Relaxed point defects in SnMg3In2Te8 (P-4)

Each is one defect in a periodic cell, named by the atoms that it adds and removes. Nearby atoms may have rearranged, and its site needn't be the most stable one. Unless it was free, the lattice is the bulk crystal's, which may come from another functional.

One interstitial Ag atom (AgIn8Mg12Sn4Te32), relaxed in r2SCAN+rVV10 with the lattice free:
57
Lattice="12.5812 -0.0043 -0.0002 -0.0043 12.6149 0 -18.8655 -18.916 12.5373" pbc="T T T"
Sn -0.024 -0.041 0.108
Sn 6.271 6.271 0.069
Te -1.825 -1.861 1.403
Te 4.584 -1.745 1.418
Te 7.953 1.663 1.416
Te 1.775 1.778 1.402
Te 4.47 4.445 1.374
Te -1.701 4.551 1.408
Te 1.651 7.988 1.406
Te 8.072 8.099 1.378
Mg 3.043 6.175 3.09
Mg -3.089 6.365 3.094
In -0.064 -3.2 3.206
In 6.372 -3.125 3.168
Mg -3.18 -0.076 3.157
Mg 3.136 0 3.158
In 6.167 3.046 3.164
In 0.02 3.124 3.205
Te 4.646 -4.763 4.619
Te -4.691 4.688 4.619
Te 1.419 -1.462 4.751
Te -1.465 1.387 4.75
Te -1.457 -4.916 4.855
Te -4.858 -1.451 4.873
Te 4.815 1.377 4.871
Te 1.415 4.841 4.852
Ag -6.319 -6.349 6.216
Mg -3.094 -3.133 6.218
Mg 3.047 3.056 6.215
Mg 3.066 -3.117 6.277
Mg -3.109 3.044 6.276
Te -11.196 -11.199 7.715
Te -4.851 -11.191 7.709
Te -1.46 -7.822 7.688
Te -11.159 -4.864 7.689
Te -7.768 -1.494 7.708
Te -1.427 -1.489 7.716
Te -7.874 -7.976 7.848
Te -4.752 -4.716 7.844
In -9.491 -12.664 9.305
In -3.124 -12.636 9.307
In -3.144 -6.419 9.343
In -9.477 -6.266 9.346
Mg -12.623 -9.51 9.359
Mg -6.227 -9.547 9.426
Mg -12.578 -3.172 9.36
Mg -6.391 -3.139 9.424
Te -10.879 -14.352 11.128
Te -4.587 -14.335 11.089
Te -8.031 -10.963 11.089
Te -14.316 -10.943 11.129
Te -10.894 -8.034 11.08
Te -14.307 -4.648 11.079
Te -4.585 -8.046 11.155
Te -8.033 -4.64 11.155
Sn -6.31 -12.651 12.51
Sn -12.602 -6.342 12.511
